Relaxed structures from a DFT study of Hf(NEtMe)4 adsorbed on α-cristobalite SiO2(101) with 4.9 Si-CH3 per nm²

They can include metastable forms and reference structures, such as a clean host or a free molecule. Learned potentials proposed many of the starting structures, and made any amorphous part.

A slab (C20H64HfN4O56Si32), relaxed in r2SCAN+rVV10 with the first 40 atoms held:
177
Lattice="12.8567 0 0 -2.0524 12.6918 0 0 0 33" pbc="T T F"
H 7.08 2.814 5
H 3.353 5.987 5
H -0.375 9.16 5
H 8.755 12.333 5
H 1.73 0.184 5.474
H 10.859 3.357 5.474
H 7.132 6.53 5.474
H 3.405 9.703 5.474
O 5.86 1.102 6.332
O 2.133 4.275 6.332
O 11.262 7.448 6.332
O 7.535 10.621 6.332
Si 6.589 2.542 6.355
Si 2.862 5.715 6.355
Si -0.866 8.888 6.355
Si 8.264 12.061 6.355
Si 2.254 0.294 6.843
O 9.267 0.518 6.773
Si 11.383 3.467 6.843
O 5.539 3.691 6.773
Si 7.656 6.64 6.843
O 1.812 6.864 6.773
Si 3.929 9.813 6.843
O 10.941 10.037 6.773
O 0 2.816 6.898
O 9.129 5.989 6.898
O 5.402 9.162 6.898
O 1.675 12.335 6.898
Si 5.232 0.017 7.345
O 2.383 1.84 7.29
Si 1.505 3.19 7.345
O 11.512 5.013 7.29
Si 10.634 6.363 7.345
O 7.785 8.186 7.29
Si 6.907 9.536 7.345
O 4.058 11.358 7.29
O 7.806 2.577 7.414
O 4.078 5.75 7.414
O 0.351 8.923 7.414
O 9.48 12.096 7.414
Si 9.102 1.72 7.839
Si 5.375 4.893 7.84
Si 1.648 8.066 7.844
Si 10.778 11.239 7.843
O 10.408 2.671 7.866
O 6.681 5.845 7.866
O 2.955 9.017 7.865
O -0.774 12.193 7.865
O 5.273 0.65 8.836
O 1.552 3.797 8.843
O 10.675 6.981 8.84
O 6.952 10.148 8.844
O 8.879 1.115 9.315
O 5.159 4.291 9.319
O 1.438 7.479 9.331
O 10.579 10.641 9.327
Si 4.741 0.343 10.328
Si 1.017 3.525 10.339
Si 10.144 6.699 10.337
O 5.676 8.427 10.349
Si 6.42 9.86 10.34
O 1.956 11.594 10.297
O 0.263 2.099 10.377
O 9.399 5.267 10.354
O -0.016 4.695 10.747
O 11 0.576 10.794
Si 9.536 1.258 10.78
O 3.693 1.48 10.798
O 7.281 3.753 10.806
Si 5.814 4.426 10.786
O 3.546 6.937 10.836
Si 2.081 7.614 10.807
O 9.106 7.855 10.771
Si -1.64 10.787 10.803
O 5.379 11.014 10.777
O -0.173 10.116 10.854
O 9.694 2.808 11.218
O 5.959 5.974 11.237
O -1.497 12.337 11.247
Si 12.477 0.971 11.348
Si 8.769 4.141 11.335
Si 5.044 7.313 11.345
O 2.23 9.161 11.266
Si 1.329 10.514 11.335
O 5.953 0.366 11.404
O 2.233 3.555 11.408
O 11.358 6.736 11.406
O 7.627 9.892 11.419
O 8.572 0.503 11.83
O 4.854 3.657 11.829
Si -0.189 5.877 11.847
O 1.112 6.848 11.847
O 10.243 10.028 11.841
Si 3.543 2.702 11.861
Si 8.948 9.05 11.861
Si 5.221 12.222 11.852
C 1.304 11.226 13.034
C 12.335 1.531 13.1
C 8.694 4.714 13.087
C 4.978 7.916 13.086
H 0.511 11.974 13.079
H 11.537 2.271 13.178
H 7.819 5.35 13.233
H 4.226 8.705 13.155
H 2.24 11.727 13.285
H 9.575 5.291 13.373
H 5.927 8.326 13.432
H 0.392 1.98 13.49
H 11.669 4.414 13.529
C -0.412 5.181 13.535
C 3.361 2.13 13.602
H 8.061 7.593 13.646
C 8.778 8.412 13.581
C 5.056 11.606 13.58
H 12.067 0.686 13.738
H 2.531 1.437 13.736
H 4.23 10.906 13.698
H 8.607 3.863 13.767
H 4.681 7.111 13.763
H 1.102 10.479 13.801
H 4.273 1.626 13.928
H 0.515 4.71 13.872
H 9.742 8.046 13.945
H 5.974 11.094 13.878
H 3.199 2.988 14.259
H -0.692 5.935 14.275
H 2.078 8.64 14.306
H 8.452 9.204 14.258
H 4.898 12.437 14.271
H 0.489 7.906 14.409
H -0.929 9.998 14.552
H 1.931 6.921 14.684
H 10.324 10.635 14.831
H -0.918 12.488 14.831
C 1.484 7.912 14.871
C -1.557 10.473 15.314
H 3.901 9.262 15.465
H 9.892 5.591 15.677
C -0.95 11.821 15.694
H 0.07 11.691 16.062
H 11.872 4.357 16.167
H 1.253 5.447 16.344
N 1.396 8.22 16.284
H 9.629 7.169 16.43
N 11.143 9.562 16.436
C 3.61 9.362 16.511
H -1.534 12.317 16.472
C 10.087 6.189 16.58
H 3.118 10.329 16.635
H 9.049 9.771 16.683
N 11.51 6.312 16.839
H 3.2 7.264 16.777
C 2.687 8.227 16.948
C -0.752 5.002 17.03
H 4.527 9.361 17.105
C 0.753 5.044 17.226
Hf -0.448 8.127 17.151
C 9.985 9.871 17.255
H 1.138 4.039 17.41
H 9.565 5.69 17.412
H 10.009 10.89 17.668
H 11.637 4.509 17.901
H 2.516 8.296 18.028
H 1.032 5.666 18.083
H 9.92 9.186 18.108
H 1.196 10.367 18.206
H -0.445 10.931 18.547
C 0.486 10.598 19.008
N -0.231 8.236 19.186
H -0.907 6.28 19.564
H 0.899 11.433 19.577
C 0.253 9.397 19.908
C -0.528 7.151 20.101
H 1.19 9.145 20.433
H 0.365 6.841 20.667
H -0.465 9.675 20.698
H 11.568 7.444 20.841

A slab (C20H64HfN4O56Si32), relaxed in r2SCAN+rVV10 with the first 40 atoms held:
177
Lattice="12.8567 0 0 -2.0524 12.6918 0 0 0 33" pbc="T T F"
H 7.08 2.814 5
H 3.353 5.987 5
H -0.375 9.16 5
H 8.755 12.333 5
H 1.73 0.184 5.474
H 10.859 3.357 5.474
H 7.132 6.53 5.474
H 3.405 9.703 5.474
O 5.86 1.102 6.332
O 2.133 4.275 6.332
O 11.262 7.448 6.332
O 7.535 10.621 6.332
Si 6.589 2.542 6.355
Si 2.862 5.715 6.355
Si -0.866 8.888 6.355
Si 8.264 12.061 6.355
Si 2.254 0.294 6.843
O 9.267 0.518 6.773
Si 11.383 3.467 6.843
O 5.539 3.691 6.773
Si 7.656 6.64 6.843
O 1.812 6.864 6.773
Si 3.929 9.813 6.843
O 10.941 10.037 6.773
O 0 2.816 6.898
O 9.129 5.989 6.898
O 5.402 9.162 6.898
O 1.675 12.335 6.898
Si 5.232 0.017 7.345
O 2.383 1.84 7.29
Si 1.505 3.19 7.345
O 11.512 5.013 7.29
Si 10.634 6.363 7.345
O 7.785 8.186 7.29
Si 6.907 9.536 7.345
O 4.058 11.358 7.29
O 7.806 2.577 7.414
O 4.078 5.75 7.414
O 0.351 8.923 7.414
O 9.48 12.096 7.414
Si 9.103 1.719 7.84
Si 5.375 4.893 7.843
Si 1.649 8.065 7.842
Si 10.777 11.239 7.84
O 10.408 2.672 7.866
O 6.681 5.845 7.865
O 2.953 9.019 7.865
O -0.774 12.191 7.865
O 5.272 0.625 8.845
O 1.554 3.801 8.843
O 10.676 6.984 8.838
O 6.949 10.162 8.838
O 8.891 1.118 9.319
O 5.161 4.303 9.327
O 1.439 7.466 9.323
O 10.564 10.638 9.32
Si 4.74 0.356 10.344
Si 1.016 3.527 10.339
O 9.395 5.27 10.346
Si 10.14 6.702 10.333
O 5.67 8.435 10.319
Si 6.412 9.868 10.332
O 0.267 2.099 10.362
O 1.931 11.623 10.379
O 11.007 0.587 10.82
Si 9.542 1.264 10.788
O 3.712 1.526 10.766
O 7.272 3.765 10.822
Si 5.809 4.449 10.798
O -0.023 4.691 10.752
O 3.55 6.935 10.833
Si 2.085 7.611 10.795
O 9.102 7.858 10.766
O -0.182 10.101 10.824
Si -1.645 10.784 10.79
O 5.371 11.02 10.78
O 9.688 2.815 11.226
O 5.964 5.997 11.247
O 2.232 9.161 11.235
O -1.487 12.334 11.228
Si 12.496 0.974 11.347
Si 8.766 4.15 11.336
Si 5.044 7.336 11.339
O 5.956 0.386 11.414
O 2.223 3.561 11.42
O 11.354 6.737 11.403
O 7.62 9.895 11.411
Si 1.304 10.491 11.356
O 8.575 0.504 11.833
O 4.841 3.695 11.846
Si -0.19 5.884 11.843
O 1.113 6.852 11.837
O 10.238 10.034 11.834
Si 3.545 2.718 11.858
Si 8.942 9.058 11.851
Si 5.22 12.23 11.855
C 12.416 1.543 13.1
C 8.685 4.739 13.082
C 4.974 7.992 13.056
H 4.263 8.822 13.08
C 1.216 11.047 13.114
H 11.605 2.264 13.216
H 7.838 5.418 13.192
H 0.368 11.723 13.245
H 0.482 2.022 13.431
H 9.582 5.272 13.397
H 5.935 8.37 13.409
H 2.115 11.572 13.439
C -0.392 5.229 13.549
H 2.603 1.301 13.648
C 3.377 2.065 13.572
H 11.627 4.537 13.622
C 8.779 8.429 13.574
C 5.053 11.624 13.588
H 8 7.673 13.67
H 4.207 10.949 13.72
H 12.212 0.699 13.762
H 8.529 3.897 13.761
H 4.614 7.244 13.767
H 1.065 10.187 13.771
H 4.322 1.615 13.886
H 0.511 4.696 13.851
H 9.722 7.982 13.897
H 5.958 11.087 13.882
H 2.887 5.449 14.201
H 2.034 7.602 14.246
H 3.138 2.867 14.274
H -0.555 6.043 14.259
H 8.546 9.247 14.26
H 4.926 12.467 14.271
H 6.275 6.202 15.113
H 6.182 4.449 15.209
C 2.9 5.479 15.303
C 2.273 7.809 15.3
H 2.756 8.793 15.31
H 3.654 4.764 15.647
H 1.922 5.109 15.648
H 0.266 8.577 15.672
C 6.522 5.343 15.753
H 7.619 5.298 15.816
N 3.21 6.81 15.792
C 0.981 7.878 16.114
H 6.96 10.056 16.127
H 0.502 6.898 16.172
H 7.868 7.717 16.325
H 4.447 10.544 16.324
H 6.038 2.715 16.67
N 5.914 5.492 17.061
H 1.192 8.2 17.137
C 7.95 8.433 17.144
H 8.936 8.897 17.084
C 6.86 9.484 17.066
Hf 4.66 7.076 17.224
N 5.536 8.913 17.162
C 4.506 9.934 17.237
H 3.513 9.482 17.388
H 4.589 3.122 17.597
C 5.679 3.071 17.637
H 7.002 10.219 17.875
C 6.265 4.437 17.993
H 7.362 4.351 18.06
H 7.886 7.878 18.083
H 4.669 10.614 18.086
H 2.637 5.315 18.31
H 5.959 2.327 18.387
H 5.91 4.731 18.985
N 3.787 6.908 19.051
C 2.789 5.872 19.24
H 1.813 6.295 19.526
H 4.545 8.638 19.909
H 3.073 5.142 20.009
C 3.962 7.763 20.212
H 2.981 8.137 20.55
H 5.658 6.737 21.078
C 4.668 7.083 21.383
H 4.105 6.223 21.749
H 4.787 7.779 22.216

A slab (C20H64HfN4O56Si32), relaxed in r2SCAN+rVV10 with the first 40 atoms held:
177
Lattice="12.8567 0 0 -2.0524 12.6918 0 0 0 33" pbc="T T F"
H 7.08 2.814 5
H 3.353 5.987 5
H -0.375 9.16 5
H 8.755 12.333 5
H 1.73 0.184 5.474
H 10.859 3.357 5.474
H 7.132 6.53 5.474
H 3.405 9.703 5.474
O 5.86 1.102 6.332
O 2.133 4.275 6.332
O 11.262 7.448 6.332
O 7.535 10.621 6.332
Si 6.589 2.542 6.355
Si 2.862 5.715 6.355
Si -0.866 8.888 6.355
Si 8.264 12.061 6.355
Si 2.254 0.294 6.843
O 9.267 0.518 6.773
Si 11.383 3.467 6.843
O 5.539 3.691 6.773
Si 7.656 6.64 6.843
O 1.812 6.864 6.773
Si 3.929 9.813 6.843
O 10.941 10.037 6.773
O 0 2.816 6.898
O 9.129 5.989 6.898
O 5.402 9.162 6.898
O 1.675 12.335 6.898
Si 5.232 0.017 7.345
O 2.383 1.84 7.29
Si 1.505 3.19 7.345
O 11.512 5.013 7.29
Si 10.634 6.363 7.345
O 7.785 8.186 7.29
Si 6.907 9.536 7.345
O 4.058 11.358 7.29
O 7.806 2.577 7.414
O 4.078 5.75 7.414
O 0.351 8.923 7.414
O 9.48 12.096 7.414
Si 9.103 1.72 7.841
Si 5.375 4.894 7.842
Si 1.65 8.065 7.846
Si 10.777 11.24 7.838
O 10.408 2.672 7.866
O 6.682 5.844 7.865
O 2.952 9.021 7.865
O -0.774 12.191 7.865
O 5.272 0.62 8.845
O 1.55 3.801 8.844
O 10.671 6.986 8.835
O 6.947 10.166 8.838
O 8.89 1.124 9.322
O 5.153 4.309 9.327
O 1.465 7.465 9.333
O 10.559 10.637 9.315
Si 4.733 0.359 10.343
Si 1.008 3.53 10.339
O 9.383 5.269 10.338
Si 10.122 6.703 10.324
O 5.644 8.441 10.293
Si 6.398 9.87 10.326
O 0.256 2.103 10.364
O 1.921 11.628 10.391
O 3.707 1.537 10.746
O -0.031 4.695 10.749
O 9.08 7.858 10.75
O 10.998 0.595 10.83
Si 9.533 1.272 10.794
O 7.261 3.766 10.82
Si 5.8 4.454 10.798
Si 2.076 7.615 10.822
O -0.192 10.102 10.822
Si -1.654 10.786 10.785
O 5.364 11.024 10.783
O 3.543 6.947 10.92
O 9.676 2.822 11.239
O 5.959 6.003 11.245
O -1.496 12.335 11.222
Si 8.751 4.157 11.338
O 2.217 9.167 11.256
O 5.947 0.393 11.414
Si 12.49 0.976 11.35
O 2.213 3.56 11.423
O 11.333 6.745 11.395
Si 5.058 7.354 11.352
O 7.601 9.883 11.414
Si 1.288 10.497 11.366
O 8.565 0.509 11.834
O 4.83 3.701 11.845
Si -0.22 5.884 11.841
O 1.081 6.855 11.844
Si 8.932 9.053 11.842
O 10.223 10.036 11.822
Si 3.539 2.717 11.851
Si 5.21 12.236 11.858
C 12.424 1.536 13.107
C 8.654 4.766 13.077
C 5.125 8.068 13.051
C 1.182 11.046 13.124
H 11.593 2.231 13.243
H 7.803 5.444 13.165
H 6.064 8.596 13.223
H 4.318 8.795 13.164
H 0.351 11.744 13.246
H 0.48 2.041 13.425
H 9.544 5.308 13.397
H 11.53 4.501 13.52
C -0.499 5.21 13.532
H 2.448 5.258 13.515
H 2.089 11.54 13.473
H 2.591 1.296 13.633
C 3.389 2.032 13.553
C 8.82 8.425 13.569
C 5.038 11.643 13.593
H 8.006 7.72 13.733
H 4.207 10.95 13.725
H 12.257 0.682 13.768
H 4.327 1.541 13.826
H 8.491 3.934 13.766
H 5.006 7.321 13.836
H 9.757 7.926 13.829
H 0.993 10.183 13.769
H 0.379 4.687 13.911
H 5.952 11.132 13.903
H 2.569 7.632 14.011
H -0.748 6.008 14.236
H 3.202 2.825 14.278
H 3.989 5.514 14.323
H 8.691 9.262 14.258
H 4.885 12.492 14.265
C 2.907 5.555 14.458
H 5.93 4.197 14.867
C 2.447 6.942 14.861
H 1.363 6.924 15.062
H 2.65 4.824 15.23
H 6.583 5.797 15.246
H 2.821 9.511 15.616
C 6.309 4.832 15.685
H 7.08 9.53 15.794
N 3.151 7.449 16.016
H 7.24 4.375 16.05
H 5.355 9.751 16.052
H 8.489 6.886 16.419
C 2.665 8.759 16.407
H 4.474 3.116 16.451
H 1.59 8.747 16.645
C 6.289 9.495 16.555
N 5.314 5.018 16.721
H 8.953 8.559 16.747
C 8.624 7.628 17.209
N 6.177 8.2 17.184
C 4.816 3.77 17.27
Hf 4.647 6.862 17.264
H 3.185 9.124 17.304
H 6.507 10.286 17.289
H 6.706 2.723 17.548
H 3.932 3.987 17.883
H 9.422 7.286 17.872
C 7.327 7.823 17.992
C 5.827 3.012 18.127
H 2.093 5.951 18.398
H 5.383 2.1 18.532
H 7.092 6.88 18.511
H 7.494 8.569 18.787
H 6.157 3.635 18.96
N 3.882 6.745 19.154
C 2.565 6.172 19.361
H 2.587 5.234 19.932
H 1.903 6.868 19.898
H 5.368 7.835 20.113
C 4.498 7.225 20.378
H 5.658 5.457 20.841
H 3.801 7.897 20.906
C 4.941 6.118 21.333
H 4.097 5.513 21.666
H 5.416 6.542 22.221

A slab (C20H64HfN4O56Si32), relaxed in r2SCAN+rVV10 with the first 40 atoms held:
177
Lattice="12.8567 0 0 -2.0524 12.6918 0 0 0 33" pbc="T T F"
H 7.08 2.814 5
H 3.353 5.987 5
H -0.375 9.16 5
H 8.755 12.333 5
H 1.73 0.184 5.474
H 10.859 3.357 5.474
H 7.132 6.53 5.474
H 3.405 9.703 5.474
O 5.86 1.102 6.332
O 2.133 4.275 6.332
O 11.262 7.448 6.332
O 7.535 10.621 6.332
Si 6.589 2.542 6.355
Si 2.862 5.715 6.355
Si -0.866 8.888 6.355
Si 8.264 12.061 6.355
Si 2.254 0.294 6.843
O 9.267 0.518 6.773
Si 11.383 3.467 6.843
O 5.539 3.691 6.773
Si 7.656 6.64 6.843
O 1.812 6.864 6.773
Si 3.929 9.813 6.843
O 10.941 10.037 6.773
O 0 2.816 6.898
O 9.129 5.989 6.898
O 5.402 9.162 6.898
O 1.675 12.335 6.898
Si 5.232 0.017 7.345
O 2.383 1.84 7.29
Si 1.505 3.19 7.345
O 11.512 5.013 7.29
Si 10.634 6.363 7.345
O 7.785 8.186 7.29
Si 6.907 9.536 7.345
O 4.058 11.358 7.29
O 7.806 2.577 7.414
O 4.078 5.75 7.414
O 0.351 8.923 7.414
O 9.48 12.096 7.414
Si 9.103 1.719 7.84
Si 5.376 4.893 7.843
Si 1.648 8.066 7.841
Si 10.778 11.239 7.841
O 10.408 2.672 7.865
O 6.681 5.846 7.865
O 2.953 9.018 7.866
O -0.774 12.192 7.865
O 5.273 0.63 8.843
O 1.555 3.8 8.843
O 10.675 6.993 8.836
O 6.947 10.151 8.842
O 8.892 1.117 9.319
O 5.169 4.3 9.328
O 1.43 7.465 9.321
O 10.569 10.637 9.321
Si 4.745 0.356 10.342
Si 1.021 3.526 10.34
O 9.405 5.266 10.324
Si 10.143 6.702 10.331
Si 6.416 9.871 10.34
O 0.272 2.097 10.366
O 5.67 8.44 10.358
O 1.943 11.619 10.367
O 11.011 0.585 10.816
Si 9.547 1.264 10.787
O 3.71 1.518 10.772
O 7.283 3.769 10.829
Si 5.817 4.445 10.8
O -0.017 4.69 10.754
O 3.547 6.927 10.81
Si 2.084 7.609 10.789
O 9.102 7.849 10.784
O -0.173 10.102 10.823
Si -1.637 10.781 10.79
O 5.38 11.03 10.776
O 9.699 2.816 11.222
O 5.962 5.993 11.249
O 2.241 9.159 11.228
O -1.484 12.331 11.23
Si 12.498 0.971 11.348
Si 8.783 4.154 11.328
Si 5.031 7.323 11.347
Si 1.316 10.491 11.349
O 5.961 0.39 11.412
O 2.23 3.561 11.419
O 11.358 6.732 11.402
O 7.632 9.905 11.41
O 8.58 0.511 11.835
O 4.849 3.686 11.844
Si -0.185 5.883 11.843
O 1.116 6.854 11.838
O 10.251 10.025 11.835
Si 3.549 2.716 11.86
Si 8.947 9.06 11.858
Si 5.225 12.236 11.855
C 12.414 1.538 13.101
C 8.733 4.78 13.059
H 7.986 5.574 13.12
C 4.918 7.932 13.082
H 4.202 8.757 13.118
C 1.243 11.057 13.105
H 11.598 2.254 13.218
H 0.377 11.706 13.251
H 0.477 2.022 13.433
H 9.684 5.2 13.386
H 2.131 11.615 13.405
H 5.872 8.298 13.463
C 3.381 2.078 13.58
H 11.656 4.526 13.635
C -0.371 5.227 13.551
C 8.77 8.456 13.589
C 5.057 11.618 13.581
H 2.601 1.323 13.668
H 7.94 7.759 13.705
H 4.219 10.933 13.703
H 12.215 0.692 13.763
H 8.441 3.994 13.758
H 0.539 4.698 13.838
H 4.56 7.149 13.755
H 1.138 10.2 13.773
H 4.324 1.626 13.895
H 9.683 7.943 13.903
H 5.968 11.089 13.872
H 3.153 2.89 14.274
H 6.114 5.305 14.261
H -0.527 6.035 14.268
H 8.605 9.294 14.27
H 4.92 12.452 14.274
H 1.846 7.397 14.453
H 4.628 4.912 15.117
H 2.275 5.055 15.099
C 5.707 5.025 15.243
H 2.666 8.664 15.354
H 6.12 4.034 15.492
H 7.963 6.298 15.523
C 2.051 7.765 15.472
H 0.177 8.865 15.529
H 5.056 9.069 15.61
C 2.256 5.44 16.131
C 0.738 8.158 16.147
N 2.817 6.774 16.209
N 6.018 6.007 16.266
H 0.096 7.291 16.316
H 4.445 10.514 16.409
H 1.216 5.384 16.482
C 7.451 6.095 16.476
C 5.161 9.688 16.512
H 6.174 10.121 16.482
H 2.833 4.743 16.752
H 7.833 5.114 16.811
H 7.564 8.155 17.137
H 0.932 8.627 17.114
Hf 4.526 6.941 17.311
C 7.846 7.159 17.485
H 8.925 7.146 17.647
N 4.949 8.888 17.703
H 7.362 6.994 18.453
H 4.497 11.561 18.488
H 6.146 4.765 18.721
H 1.795 6.791 18.808
C 5.274 9.575 18.936
H 6.326 9.909 18.91
N 4.421 5.913 19.081
C 4.384 10.778 19.239
H 3.333 10.482 19.264
C 5.367 4.886 19.475
H 2.79 8.073 19.51
H 4.874 3.91 19.606
C 2.337 7.096 19.706
H 5.199 8.853 19.755
C 3.388 6.068 20.088
H 4.644 11.211 20.207
H 2.895 5.099 20.276
H 5.854 5.13 20.432
H 1.613 7.224 20.512
H 3.85 6.357 21.048
